Relaxed crystal structures

SrVTeO6 (P312), relaxed in r2SCAN:
{"group": "P312", "cell": {"a": 5.165, "c": 5.351}, "sites": [["Sr", "1a", 0, 0, 0], ["V", "1d", "1/3", "2/3", 0.5], ["Te", "1f", "2/3", "1/3", 0.5], ["O", "6l", 0.388, 0.0004, 0.7026]]}

Ca3La2Te2O12 (P21/c), relaxed in r2SCAN:
{"group": "P2_1/c", "cell": {"a": 9.799, "b": 5.882, "c": 9.792, "beta": 109.97}, "sites": [["Ca", "2d", 0.5, 0, 0.5], ["Ca", "4e", 0.6573, 0.9425, 0.8862], ["La", "4e", 0.8839, 0.0753, 0.6174], ["Te", "4e", 0.2622, 0.0057, 0.7593], ["O", "4e", 0.4285, 0.0594, 0.7034], ["O", "4e", 0.0921, 0.9742, 0.8182], ["O", "4e", 0.1396, 0.1723, 0.5925], ["O", "4e", 0.3634, 0.8255, 0.9271], ["O", "4e", 0.3038, 0.2861, 0.8715], ["O", "4e", 0.2033, 0.7346, 0.646]]}

Sr3La2Te2O12 (P21/c), relaxed in r2SCAN:
{"group": "P2_1/c", "cell": {"a": 9.997, "b": 6.108, "c": 10.047, "beta": 110.27}, "sites": [["Sr", "2d", 0.5, 0, 0.5], ["Sr", "4e", 0.6647, 0.9425, 0.8883], ["La", "4e", 0.8872, 0.0813, 0.6149], ["Te", "4e", 0.252, 0.0026, 0.7544], ["O", "4e", 0.4163, 0.0516, 0.7021], ["O", "4e", 0.0862, 0.9643, 0.8125], ["O", "4e", 0.1297, 0.1612, 0.5897], ["O", "4e", 0.3531, 0.8232, 0.9154], ["O", "4e", 0.2913, 0.2763, 0.8632], ["O", "4e", 0.1942, 0.7457, 0.6392]]}

Ca3Ga2Te2O12 (I41/acd), relaxed in r2SCAN:
{"group": "I4_1/acd", "origin": 2, "cell": {"a": 12.538, "c": 12.545}, "sites": [["Ca", "16e", 0.1261, 0, 0.25], ["Ca", "8b", 0, 0.25, 0.125], ["Ga", "16e", 0.3772, 0, 0.25], ["Te", "16c", 0, 0, 0], ["O", "32g", 0.9701, 0.0467, 0.1479], ["O", "32g", 0.1479, 0.9654, 0.0503], ["O", "32g", 0.0531, 0.136, 0.9814]]}

Ca3Al2Te2O12 (I41/acd), relaxed in r2SCAN:
{"group": "I4_1/acd", "origin": 2, "cell": {"a": 12.419, "c": 12.489}, "sites": [["Ca", "16e", 0.1271, 0, 0.25], ["Ca", "8b", 0, 0.25, 0.125], ["Al", "16e", 0.3783, 0, 0.25], ["Te", "16c", 0, 0, 0], ["O", "32g", 0.9676, 0.0412, 0.1493], ["O", "32g", 0.149, 0.96, 0.0466], ["O", "32g", 0.0553, 0.1369, 0.9852]]}

Cd3Ga2Te2O12 (I41/acd), relaxed in r2SCAN:
{"group": "I4_1/acd", "origin": 2, "cell": {"a": 12.403, "c": 12.58}, "sites": [["Cd", "16e", 0.1263, 0, 0.25], ["Cd", "8b", 0, 0.25, 0.125], ["Ga", "16e", 0.3781, 0, 0.25], ["Te", "16c", 0, 0, 0], ["O", "32g", 0.9708, 0.0455, 0.1475], ["O", "32g", 0.1481, 0.9653, 0.0505], ["O", "32g", 0.0536, 0.1391, 0.9822]]}

Ca3Fe2Te2O12 (I41/acd), relaxed in r2SCAN:
{"group": "I4_1/acd", "origin": 2, "cell": {"a": 12.606, "c": 12.65}, "sites": [["Ca", "16e", 0.1252, 0, 0.25], ["Ca", "8b", 0, 0.25, 0.125], ["Fe", "16e", 0.3761, 0, 0.25], ["Te", "16c", 0, 0, 0], ["O", "32g", 0.9698, 0.0455, 0.1467], ["O", "32g", 0.1463, 0.9662, 0.0507], ["O", "32g", 0.0529, 0.136, 0.9821]]}

Ca3Ga2Te2O12 (P1), relaxed in r2SCAN:
{"group": "P1", "cell": {"a": 5.346, "b": 5.407, "c": 7.643, "alpha": 90.03, "beta": 90.23, "gamma": 90.22}, "sites": [["Ca", "1a", 0.508, 0.96, 0.25], ["Ca", "1a", 0.9934, 0.4507, 0.2518], ["Ca", "1a", 0.4897, 0.045, 0.7522], ["Ga", "1a", 0.0016, -0.0118, 0.5107], ["Ga", "1a", 0.5015, 0.4997, -0.01], ["Te", "1a", 0.0024, -0.0086, -0.0053], ["Te", "1a", 0.5027, 0.5002, 0.506], ["O", "1a", 0.0743, 0.0147, 0.2451], ["O", "1a", 0.4247, 0.5102, 0.2554], ["O", "1a", 0.9174, 0.9719, 0.7548], ["O", "1a", 0.5833, 0.4806, 0.7458], ["O", "1a", 0.7156, 0.2033, 0.0393], ["O", "1a", 0.7827, 0.7119, 0.4464], ["O", "1a", 0.3034, 0.801, 0.9713], ["O", "1a", 0.2212, 0.2865, 0.5342], ["O", "1a", 0.2113, 0.2764, 0.9634], ["O", "1a", 0.3144, 0.8007, 0.5296], ["O", "1a", 0.7898, 0.7171, 0.0539], ["O", "1a", 0.7114, 0.2142, 0.4584]]}

Ca3Ga2Te2O12 (I-42d), relaxed in r2SCAN:
{"group": "I-42d", "cell": {"a": 12.386, "c": 12.516}, "sites": [["Ca", "8d", 0.1029, 0.25, 0.125], ["Ca", "8d", 0.6454, 0.25, 0.125], ["Ca", "8c", 0, 0, 0.2504], ["Ga", "4a", 0, 0, 0], ["Ga", "4b", 0, 0, 0.5], ["Ga", "8d", 0.3772, 0.25, 0.125], ["Te", "16e", -0.0008, 0.2528, 0.8807], ["O", "16e", 0.9623, 0.3109, 0.0123], ["O", "16e", 0.1365, 0.2209, 0.9284], ["O", "16e", 0.0527, 0.3985, 0.8409], ["O", "16e", 0.0221, 0.2082, 0.7288], ["O", "16e", 0.8519, 0.2794, 0.8254], ["O", "16e", 0.949, 0.102, 0.9031]]}
